Relaxed structures from a DFT study of these cases:
- an O vacancy with 2 N in place of 2 O beside it near the interface of amorphous HfO2 on amorphous In3GaZn2O8
- an O vacancy near the interface of amorphous HfO2 on amorphous In3GaZn2O8

They can include metastable forms and reference structures, such as a clean host or a free molecule. Learned potentials proposed many of the starting structures, and made any amorphous part.

A periodic cell (Ga10Hf40In30N2O157Zn20), relaxed in r2SCAN:
259
Lattice="11 0 0 0 11 0 0 0 26.6804" pbc="T T T"
O 4.372 5.743 0.338
In 1.719 9.252 0.262
O 5.05 0.021 0.521
Ga 0.843 4.074 0.744
O 3.471 8.268 0.73
O 10.51 5.384 0.923
In 9.637 1.834 0.959
Zn 5.039 1.879 1.103
O 0.414 7.778 1.131
O 7.01 5.313 1.43
Zn 6.907 7.408 1.427
O 7.422 9.654 1.472
O 8.856 7.338 1.59
In 9.606 9.389 1.798
O 0.588 2.612 1.926
O 0.695 10.209 1.907
In 1.877 0.951 1.999
O 1.951 5.049 1.972
In 4.833 9.521 1.958
In 3.652 6.511 2.102
Zn 7.213 0.441 2.221
Zn 5.909 4.13 2.43
In 8.878 5.258 2.355
Ga 0.732 6.442 2.406
O 9.231 0.408 2.475
O 3.563 2.155 2.451
O 6.442 2.301 2.476
O 5.373 7.62 2.744
O 9.156 3.202 2.788
O 3.106 10.414 2.98
Zn 3.017 3.804 3.301
O 2.115 7.319 3.312
O 4.603 5.023 3.483
O 5.763 10.747 3.492
O 10.499 5.921 3.661
In 1.507 9.226 3.705
Zn 4.209 0.852 3.899
O 10.243 9.089 3.897
Zn 7.732 2.446 3.959
In 10.998 3.414 4.012
O 0.675 1.303 4.286
O 7.872 5.61 4.272
In 9.919 0.139 4.519
In 5.783 6.581 4.629
In 9.219 7.371 4.664
O 1.864 4.014 4.799
O 7.264 8.109 4.81
O 7.983 0.729 4.925
In 6.594 9.955 5.25
O 3.554 1.445 5.559
O 7.01 3.112 5.669
O 9.797 3.779 5.659
O 3.904 6.984 5.719
O 1.784 9.261 5.759
Ga 8.059 4.652 5.911
In 1.544 1.095 6.226
In 2.634 5.352 6.209
O 4.713 9.787 6.306
O 6.287 5.526 6.393
Ga 3.332 8.547 6.541
O 10.62 10.993 6.507
Zn 5.311 3.499 6.569
O 9.847 7.8 6.576
Ga 4.273 0.464 7.025
In 7.574 1.374 6.987
Zn 0.23 9.106 6.976
O 7.429 10.306 7.1
O 1.031 5.59 7.438
O 5.546 1.697 7.46
O 3.945 4.378 7.486
In 10.656 4.001 7.636
O 8.672 5.191 7.62
O 2.664 0.221 7.818
O 0.833 2.239 7.869
O 9.066 2.327 7.998
Zn 5.949 6.469 7.953
Ga 9.023 6.995 7.988
O 2.876 8.082 8.274
In 10.287 0.54 8.552
O 7.402 7.639 8.641
O 0.494 9.722 8.828
Zn 1.408 6.751 8.98
In 6.962 9.779 9.045
O 10.331 7.035 9.29
Zn 1.924 1.972 9.443
O 7.275 0.889 9.478
In 8.188 3.591 9.479
In 2.612 9.829 9.487
O 4.847 10.471 9.514
Zn 5.498 1.562 9.579
In 4.275 4.415 9.605
O 10.182 4.262 9.72
O 5.225 6.421 9.708
O 9.069 9.989 9.677
O 3.789 2.409 9.798
O 6.189 3.562 9.979
O 2.625 5.643 10.18
Ga 10.48 8.799 10.253
O 10.406 1.258 10.478
O 2.227 0.43 10.736
O 1.303 7.975 10.704
O 7.993 5.339 10.895
Ga 9.817 5.947 10.856
In 6.989 7.125 10.884
In 3.705 7.225 11.005
In 8.491 0.576 11.14
O 6.537 9.125 11.084
O 1.57 2.909 11.258
O 9.09 7.718 11.351
O 8.388 2.67 11.535
Ga 5.067 10.197 11.458
O 3.497 9.165 11.578
In 10.47 3.115 11.661
Zn 0.677 0.438 11.835
In 3.466 1.931 11.889
Zn 6.949 3.852 11.936
In 1.906 4.823 12.04
O 10.794 9.712 12.045
O 5.4 0.955 12.122
O 3.961 4.107 12.067
N 10.804 5.204 12.243
O 5.342 6.784 12.44
In 1.355 8.399 12.779
O 8.023 10.759 12.961
In 9.115 8.841 13.122
O 10.77 1.55 13.166
O 2.604 6.625 13.223
Ga 4.804 5.194 13.261
O 2.582 1.008 13.565
O 5.138 9.927 13.63
O 6.334 4.215 13.673
O 10.726 7.659 13.927
Zn 5.754 8.106 13.86
O 1.329 3.977 14.06
O 7.603 7.955 14.147
Hf 6.371 0.406 14.17
Hf 0.028 5.698 14.287
Zn 3.348 10.406 14.335
Hf 1.198 2.11 14.645
Zn 9.793 0.698 14.67
O 2.243 8.791 14.717
O 5.193 1.908 15.024
O 4.225 5.274 15.015
N 9.359 5.251 15.185
Hf 3.111 6.993 15.347
O 8.089 0.381 15.374
Zn 8.032 6.595 15.378
O 0.457 10.888 15.366
O 4.874 7.982 15.633
O 10.454 2.364 15.669
Hf 5.803 3.885 15.687
O 1.368 6.078 15.926
O 2.466 2.355 16.232
O 5.872 10.768 16.174
O 7.46 2.78 16.328
O 3.111 10.728 16.306
O 6.683 5.498 16.436
Hf 9.275 3.747 16.479
Hf 1.362 9.756 16.628
Hf 4.356 1.216 16.819
O 7.654 7.887 17.033
Hf 5.833 8.909 17.155
Hf 7.781 0.873 17.289
O 4.704 3.366 17.299
O 2.59 7.819 17.378
O 10.795 8.183 17.37
O 0.155 4.202 17.585
O 9.495 10.661 17.653
Hf 2.002 3.309 17.893
Hf 0.894 6.532 17.861
O 8.673 4.723 18.172
O 5.95 1.262 18.313
O 9.215 2.069 18.266
Hf 7.064 6.016 18.343
Hf 9.041 8.765 18.306
O 5.343 7.402 18.45
O 4.524 9.892 18.519
O 7.24 10.009 18.491
O 1.28 10.676 18.468
O 3.359 1.897 18.677
O 2.274 5.129 18.807
O 0.86 2.153 19.093
Hf 10.475 0.55 19.222
Hf 5.236 2.991 19.423
Hf 10.075 3.692 19.432
O 5.988 4.797 19.366
Hf 3.668 8.152 19.387
O 8.362 7.189 19.501
O 10.729 5.867 19.558
O 1.518 7.666 19.726
O 10.041 9.447 19.978
Hf 5.923 10.709 20.009
Hf 2.505 0.658 20.07
O 6.818 2.405 20.5
O 4.517 1.02 20.718
O 9.832 1.946 20.712
O 8.724 4.499 20.72
Hf 1.56 5.73 20.724
O 3.643 6.596 20.721
O 2.721 9.693 20.725
O 5.107 9.049 20.919
O 0.638 0.173 21
O 4.295 3.682 21.149
O 0.503 3.969 21.06
Hf 9.315 6.346 21.138
Hf 0.709 9.066 21.19
O 7.367 10.647 21.357
O 2.302 1.907 21.704
O 0.132 6.97 21.909
Hf 7.501 3.453 21.972
Hf 0.318 2.116 22.088
O 8.047 7.609 22.098
Hf 4.433 5.473 22.236
O 6.442 5.185 22.388
Hf 4.155 2.132 22.64
O 2.284 5.61 22.6
Hf 3.922 9.123 22.588
Hf 8.219 9.524 22.656
O 1.977 8.556 22.824
O 10.236 9.402 22.788
O 4.211 0.019 23.114
O 8.89 5.37 23.085
O 6.201 2.342 23.248
O 8.906 2.601 23.275
O 4.826 7.364 23.294
O 4.061 4.032 23.641
O 0.614 0.657 23.728
O 0.443 3.234 23.819
Hf 7.281 6.58 23.803
Hf 1.362 6.873 23.852
O 7.289 8.644 24.266
O 8.621 10.914 24.254
O 3.21 1.816 24.55
Hf 9.738 4.197 24.538
Hf 7.531 1.702 24.679
Hf 10.512 10.242 24.692
O 6.139 0.184 24.932
O 10.945 5.898 24.923
O 3.746 9.193 24.863
O 5.771 5.783 24.998
O 2.812 6.305 25.085
O 0.591 8.497 25.243
Hf 4.131 0.113 25.262
Hf 1.184 1.884 25.272
O 8.056 3.505 25.491
O 8.412 6.26 25.5
Hf 3.872 4.315 25.605
Hf 4.505 7.379 25.587
Hf 7.296 9.883 26.07
O 10.848 0.559 26.201
O 10.611 3.119 26.205
O 9.3 9.141 26.221
O 2.183 3.497 26.287
Zn 6.776 4.685 26.308
O 5.297 3.146 26.369
Hf 10.035 7.101 26.366
O 2.387 0.308 26.519
O 7.939 0.958 26.648
O 6.047 8.296 26.555

A periodic cell (Ga10Hf40In30N2O157Zn20, charge +1, net moment 1 μB), relaxed in r2SCAN:
259
Lattice="11 0 0 0 11 0 0 0 26.6804" pbc="T T T"
O 4.369 5.727 0.334
In 1.732 9.244 0.287
O 5.08 10.986 0.515
Ga 0.834 4.069 0.744
O 3.485 8.249 0.73
In 9.62 1.82 0.947
O 10.508 5.381 0.91
Zn 5.064 1.854 1.085
O 0.411 7.766 1.126
O 7 5.276 1.415
Zn 6.9 7.367 1.429
O 7.43 9.653 1.482
O 8.851 7.329 1.567
In 9.621 9.379 1.8
O 0.569 2.602 1.907
O 0.707 10.19 1.926
In 1.862 0.942 2.025
O 1.936 5.031 1.995
In 4.859 9.494 1.972
In 3.656 6.487 2.107
Zn 7.223 0.393 2.316
In 8.877 5.257 2.329
O 3.56 2.149 2.414
Ga 0.732 6.443 2.413
O 9.239 0.399 2.483
O 6.413 2.25 2.511
Zn 5.922 4.104 2.465
O 9.129 3.191 2.746
O 5.386 7.593 2.764
O 3.128 10.394 2.958
Zn 3.017 3.78 3.316
O 2.12 7.319 3.304
O 4.587 5.006 3.473
O 5.786 10.683 3.561
O 10.502 5.901 3.669
Zn 4.262 0.86 3.816
In 1.554 9.225 3.753
O 10.27 9.075 3.895
Zn 7.754 2.419 3.955
In 10.969 3.395 3.966
O 0.69 1.28 4.237
O 7.869 5.632 4.21
In 9.955 0.117 4.522
In 5.749 6.579 4.666
In 9.232 7.367 4.681
O 1.838 3.886 4.825
O 8.01 0.676 4.944
O 7.269 8.083 4.918
In 6.637 9.937 5.356
O 3.5 1.374 5.456
O 7.017 3.093 5.638
O 9.752 3.636 5.623
O 3.837 6.897 5.736
Ga 8.05 4.651 5.816
O 1.861 9.208 5.818
In 1.532 1.319 6.205
In 2.581 5.255 6.225
O 6.28 5.481 6.347
O 4.733 9.717 6.369
O 10.695 0.096 6.519
O 9.879 8.018 6.539
Ga 3.379 8.445 6.605
Zn 5.465 3.595 6.842
Ga 4.239 0.439 6.871
In 7.613 1.461 6.939
Zn 0.308 9.228 6.982
O 7.447 10.391 7.234
O 5.551 1.587 7.409
O 8.8 5.398 7.357
O 3.78 4.194 7.498
O 0.973 5.566 7.452
In 10.499 4.018 7.654
O 2.7 0.386 7.856
O 0.823 2.338 7.919
Ga 9.112 7.124 7.906
O 9.033 2.34 8.094
Zn 6.425 6.059 8.148
O 2.933 8.106 8.408
In 10.281 0.619 8.558
O 7.518 7.594 8.736
O 6.34 4.09 8.787
O 0.49 9.789 8.881
Zn 1.375 6.706 8.98
In 7.014 9.687 9.113
Zn 2.11 2.061 9.339
O 10.367 7.065 9.259
Zn 5.403 1.337 9.405
In 4.333 4.473 9.531
In 2.612 9.948 9.461
O 4.923 10.418 9.594
O 9.938 4.283 9.741
O 9.033 10.085 9.741
O 7.254 1.268 9.79
In 7.962 3.37 9.844
O 5.302 6.43 9.761
O 3.976 2.47 9.888
O 2.649 5.638 10.2
Ga 10.474 8.823 10.262
O 10.394 1.269 10.512
O 2.273 0.553 10.717
Ga 9.74 5.949 10.747
In 3.701 7.371 10.691
O 1.295 7.935 10.725
In 6.945 7.08 11.092
O 1.634 3.034 11.168
O 7.959 5.294 11.246
O 6.568 9.107 11.154
In 8.522 0.616 11.297
O 9.116 7.715 11.304
In 10.571 3.082 11.591
O 3.463 9.2 11.575
Ga 5.092 10.162 11.565
Zn 0.727 0.404 11.812
In 3.558 1.942 11.929
O 8.465 2.76 11.908
O 10.797 9.706 12.046
O 4.061 4.064 12.108
In 2.081 4.826 12.102
O 5.423 0.915 12.236
N 10.752 5.213 12.193
O 5.149 6.817 12.456
In 1.337 8.383 12.78
O 10.812 1.506 13.135
Zn 8.22 4.37 13.097
In 9.089 8.779 13.111
O 8.068 10.688 13.064
Ga 4.99 5.147 13.228
O 2.245 6.51 13.396
O 2.594 0.99 13.544
O 5.149 9.891 13.659
O 6.452 4.261 13.849
O 7.548 7.647 13.869
Zn 5.707 8.064 13.904
O 1.286 3.925 13.99
O 10.665 7.631 13.952
Hf 6.334 0.44 14.21
Hf 0.116 5.694 14.28
Zn 3.343 10.378 14.333
Zn 9.765 0.655 14.626
Hf 1.181 2.041 14.645
O 2.248 8.764 14.695
N 9.239 5.049 14.804
O 4.21 5.273 14.951
O 5.167 1.936 15.086
Zn 7.982 6.516 15.342
O 0.452 10.885 15.349
O 8.054 0.491 15.391
Hf 3.08 6.967 15.372
O 10.416 2.344 15.62
O 4.849 7.957 15.658
Hf 5.716 3.917 15.778
O 1.311 6.049 15.957
O 2.437 2.319 16.22
O 5.84 10.755 16.164
O 3.094 10.698 16.293
O 7.413 2.84 16.393
Hf 9.251 3.721 16.428
O 6.655 5.533 16.453
Hf 1.341 9.749 16.645
Hf 4.308 1.185 16.846
O 7.677 7.917 16.944
Hf 5.824 8.909 17.16
Hf 7.759 0.91 17.314
O 4.544 3.418 17.355
O 2.573 7.813 17.359
O 10.789 8.197 17.356
O 0.164 4.189 17.519
O 9.473 10.702 17.653
Hf 2.042 3.317 17.881
Hf 0.889 6.547 17.901
O 8.754 4.846 18.04
O 9.211 2.135 18.214
O 5.917 1.276 18.3
Hf 9.032 8.792 18.293
Hf 7.078 6.035 18.357
O 5.366 7.411 18.468
O 4.517 9.897 18.509
O 7.224 10.017 18.482
O 1.264 10.692 18.454
O 3.333 1.846 18.674
O 2.257 5.138 18.81
O 0.857 2.187 19.078
Hf 10.476 0.583 19.213
O 6.031 4.761 19.322
Hf 5.212 2.986 19.449
Hf 10.101 3.729 19.393
Hf 3.678 8.161 19.418
O 10.731 5.878 19.548
O 8.364 7.226 19.488
O 1.528 7.673 19.725
O 10.05 9.463 19.95
Hf 5.91 10.716 20.018
Hf 2.489 0.667 20.105
O 6.812 2.387 20.486
O 8.676 4.525 20.615
O 4.505 1.027 20.726
O 9.816 1.98 20.673
Hf 1.563 5.735 20.742
O 3.65 6.588 20.72
O 2.703 9.703 20.727
O 5.083 9.053 20.913
O 0.611 0.191 20.997
O 4.282 3.692 21.145
O 0.474 3.99 21.057
Hf 9.31 6.343 21.136
Hf 0.691 9.074 21.196
O 7.354 10.629 21.355
O 2.281 1.925 21.719
Hf 7.53 3.449 21.944
O 0.132 6.973 21.893
Hf 0.282 2.128 22.097
O 8.048 7.598 22.094
Hf 4.438 5.482 22.26
O 6.445 5.171 22.373
O 2.284 5.613 22.606
Hf 3.911 9.124 22.611
Hf 4.149 2.139 22.655
Hf 8.21 9.514 22.665
O 1.971 8.562 22.824
O 10.232 9.393 22.781
O 8.895 5.334 23.029
O 4.191 0.025 23.116
O 6.211 2.342 23.212
O 8.935 2.586 23.239
O 4.827 7.362 23.284
O 4.063 4.03 23.644
O 0.597 0.663 23.724
O 0.452 3.242 23.817
Hf 7.285 6.565 23.798
Hf 1.367 6.878 23.867
O 8.625 10.905 24.239
O 7.283 8.628 24.267
Hf 9.739 4.201 24.534
Hf 7.535 1.687 24.65
O 3.212 1.821 24.559
Hf 10.512 10.236 24.698
O 6.137 0.181 24.914
O 10.948 5.897 24.911
O 3.762 9.185 24.857
O 5.774 5.779 24.991
O 2.817 6.305 25.084
O 0.595 8.495 25.248
Hf 4.129 0.109 25.27
Hf 1.179 1.88 25.273
O 8.04 3.5 25.441
O 8.436 6.226 25.462
Hf 3.863 4.302 25.612
Hf 4.514 7.371 25.599
Hf 7.286 9.89 26.087
O 10.851 0.546 26.204
O 10.595 3.11 26.191
O 9.292 9.137 26.215
O 2.169 3.499 26.285
Zn 6.759 4.648 26.298
O 5.292 3.125 26.354
Hf 10.036 7.103 26.359
O 2.392 0.296 26.518
O 7.941 0.957 26.616
O 6.058 8.279 26.569

A periodic cell (Ga10Hf40In30N2O157Zn20, charge +1, net moment 1 μB), relaxed in r2SCAN:
259
Lattice="11 0 0 0 11 0 0 0 26.6804" pbc="T T T"
O 4.371 5.731 0.338
In 1.735 9.248 0.285
O 5.08 10.989 0.517
Ga 0.838 4.072 0.745
O 3.487 8.253 0.736
In 9.623 1.825 0.949
O 10.512 5.385 0.91
Zn 5.068 1.857 1.086
O 0.412 7.773 1.129
O 7.005 5.281 1.421
Zn 6.906 7.374 1.432
O 7.432 9.655 1.484
O 8.856 7.333 1.578
In 9.627 9.385 1.798
O 0.575 2.606 1.909
O 0.714 10.197 1.926
In 1.87 0.948 2.025
O 1.944 5.036 1.992
In 4.865 9.499 1.978
In 3.664 6.492 2.113
Zn 7.226 0.399 2.31
In 8.883 5.258 2.332
O 3.568 2.153 2.42
Ga 0.74 6.446 2.411
O 9.242 0.403 2.483
O 6.42 2.257 2.51
Zn 5.925 4.109 2.467
O 9.138 3.195 2.753
O 5.393 7.598 2.769
O 3.136 10.401 2.962
Zn 3.026 3.786 3.314
O 2.125 7.322 3.307
O 4.596 5.012 3.479
O 5.796 10.691 3.565
O 10.514 5.9 3.668
In 1.561 9.229 3.749
Zn 4.269 0.863 3.825
O 10.279 9.084 3.894
Zn 7.758 2.425 3.955
In 10.979 3.405 3.972
O 0.703 1.287 4.241
O 7.888 5.639 4.22
In 9.965 0.128 4.518
In 5.764 6.588 4.671
In 9.24 7.376 4.667
O 1.849 3.899 4.823
O 8.023 0.689 4.95
O 7.282 8.096 4.917
In 6.655 9.952 5.362
O 3.52 1.378 5.471
O 7.034 3.103 5.641
O 9.769 3.646 5.636
O 3.85 6.907 5.736
Ga 8.074 4.659 5.83
O 1.876 9.225 5.814
In 1.549 1.304 6.207
In 2.593 5.263 6.224
O 6.307 5.493 6.35
O 4.755 9.729 6.375
O 10.703 0.094 6.516
O 9.904 7.996 6.528
Ga 3.396 8.46 6.599
Zn 5.483 3.603 6.834
Ga 4.261 0.448 6.891
In 7.632 1.48 6.944
Zn 0.318 9.225 6.972
O 7.468 10.411 7.245
O 5.573 1.598 7.426
O 8.812 5.375 7.402
O 3.799 4.196 7.484
O 0.982 5.564 7.454
In 10.523 4.011 7.67
O 2.715 0.383 7.864
O 0.836 2.329 7.919
Ga 9.134 7.118 7.902
O 9.05 2.35 8.113
Zn 6.452 6.062 8.153
O 2.952 8.12 8.398
In 10.288 0.615 8.554
O 7.542 7.602 8.717
O 6.361 4.094 8.787
O 0.49 9.785 8.873
Zn 1.392 6.72 8.973
In 7.022 9.667 9.11
Zn 2.125 2.054 9.339
O 10.38 7.066 9.262
Zn 5.427 1.352 9.425
In 4.358 4.475 9.516
In 2.612 9.942 9.468
O 4.961 10.432 9.589
O 9.032 10.092 9.743
O 9.988 4.263 9.808
O 5.342 6.437 9.763
O 7.269 1.337 9.856
O 3.985 2.478 9.898
In 7.981 3.397 9.871
O 2.7 5.666 10.138
Ga 10.481 8.822 10.257
O 10.417 1.242 10.512
O 2.29 0.549 10.72
In 3.741 7.385 10.676
O 1.327 7.957 10.712
Ga 9.745 5.954 10.752
O 1.632 3.046 11.148
In 6.952 7.076 11.119
O 7.974 5.291 11.246
O 6.579 9.109 11.163
In 8.55 0.614 11.307
O 9.11 7.719 11.296
In 10.623 3.039 11.593
O 3.489 9.206 11.562
Ga 5.106 10.178 11.561
Zn 0.757 0.364 11.821
In 3.544 1.965 11.943
O 8.556 2.797 11.948
In 2.052 4.904 12.023
O 10.804 9.682 12.046
O 4.019 4.082 12.114
N 10.937 5.468 12.143
O 5.414 0.927 12.249
O 5.165 6.813 12.458
In 1.352 8.351 12.782
O 10.801 1.451 13.125
Zn 8.202 4.381 13.127
In 9.088 8.778 13.106
O 8.082 10.701 13.075
Ga 4.95 5.151 13.24
O 2.337 6.536 13.415
O 2.574 0.988 13.544
O 5.14 9.894 13.664
O 6.418 4.25 13.839
O 1.143 3.885 13.904
O 10.661 7.599 13.92
O 7.547 7.653 13.871
Zn 5.7 8.066 13.905
Hf 6.314 0.441 14.222
Hf 0.068 5.652 14.288
Zn 3.33 10.377 14.337
Zn 9.724 0.639 14.612
Hf 1.139 2.007 14.656
O 2.213 8.782 14.718
N 9.206 5.042 14.825
O 4.197 5.261 14.976
O 5.147 1.934 15.084
O 8.028 0.462 15.408
Zn 7.969 6.525 15.357
Hf 3.066 6.962 15.368
O 0.43 10.902 15.359
O 10.368 2.333 15.609
O 4.836 7.959 15.654
Hf 5.702 3.916 15.776
O 1.295 6.039 15.948
O 2.412 2.359 16.199
O 5.807 10.755 16.171
O 3.064 10.723 16.296
O 7.393 2.823 16.396
Hf 9.223 3.716 16.44
O 6.645 5.525 16.459
Hf 1.325 9.75 16.645
Hf 4.297 1.191 16.85
O 7.661 7.915 16.947
Hf 5.807 8.906 17.161
Hf 7.746 0.904 17.326
O 4.541 3.408 17.359
O 2.548 7.82 17.365
O 10.768 8.193 17.352
O 0.141 4.182 17.519
O 9.46 10.695 17.662
Hf 2.02 3.319 17.882
Hf 0.873 6.548 17.895
O 8.729 4.833 18.059
O 9.194 2.126 18.226
O 5.903 1.27 18.31
Hf 9.017 8.788 18.298
Hf 7.058 6.031 18.363
O 5.345 7.408 18.466
O 4.498 9.893 18.51
O 7.207 10.011 18.484
O 1.249 10.687 18.461
O 3.312 1.844 18.669
O 2.24 5.139 18.805
O 0.839 2.184 19.079
Hf 10.462 0.578 19.22
O 6.01 4.763 19.334
Hf 10.085 3.725 19.399
Hf 3.657 8.159 19.416
Hf 5.199 2.984 19.452
O 10.718 5.877 19.547
O 8.347 7.222 19.492
O 1.512 7.672 19.728
O 10.036 9.455 19.957
Hf 5.894 10.709 20.021
Hf 2.475 0.664 20.104
O 6.8 2.391 20.491
O 8.669 4.524 20.629
O 4.492 1.027 20.724
O 9.805 1.977 20.681
Hf 1.55 5.735 20.742
O 3.635 6.585 20.718
O 2.692 9.701 20.729
O 5.07 9.049 20.914
O 0.599 0.189 21.001
O 4.267 3.691 21.148
O 0.466 3.988 21.057
Hf 9.3 6.345 21.138
Hf 0.68 9.072 21.199
O 7.342 10.628 21.356
O 2.272 1.921 21.72
O 0.122 6.972 21.896
Hf 7.518 3.449 21.95
Hf 0.275 2.128 22.1
O 8.04 7.602 22.097
Hf 4.428 5.482 22.257
O 6.436 5.173 22.377
O 2.275 5.612 22.607
Hf 3.902 9.123 22.612
Hf 4.14 2.139 22.656
Hf 8.202 9.518 22.668
O 1.962 8.562 22.827
O 10.223 9.394 22.786
O 8.888 5.341 23.038
O 4.189 0.024 23.117
O 6.202 2.343 23.219
O 8.926 2.59 23.246
O 4.816 7.362 23.286
O 4.057 4.032 23.645
O 0.592 0.664 23.727
O 0.446 3.243 23.818
Hf 7.28 6.567 23.802
Hf 1.364 6.877 23.87
O 8.619 10.908 24.243
O 7.276 8.632 24.27
Hf 9.735 4.202 24.536
O 3.207 1.82 24.557
Hf 7.529 1.692 24.657
Hf 10.507 10.237 24.7
O 6.134 0.183 24.918
O 10.944 5.898 24.914
O 3.755 9.188 24.862
O 5.771 5.782 24.994
O 2.814 6.307 25.089
Hf 4.128 0.111 25.27
Hf 1.177 1.882 25.275
O 0.592 8.496 25.251
O 8.039 3.504 25.45
O 8.431 6.235 25.47
Hf 3.864 4.306 25.614
Hf 4.511 7.375 25.603
Hf 7.283 9.892 26.089
O 10.849 0.548 26.207
O 10.596 3.113 26.194
O 9.29 9.139 26.218
O 2.17 3.5 26.284
Zn 6.759 4.656 26.303
O 5.293 3.128 26.355
Hf 10.036 7.105 26.362
O 2.392 0.302 26.521
O 7.939 0.96 26.623
O 6.057 8.281 26.573
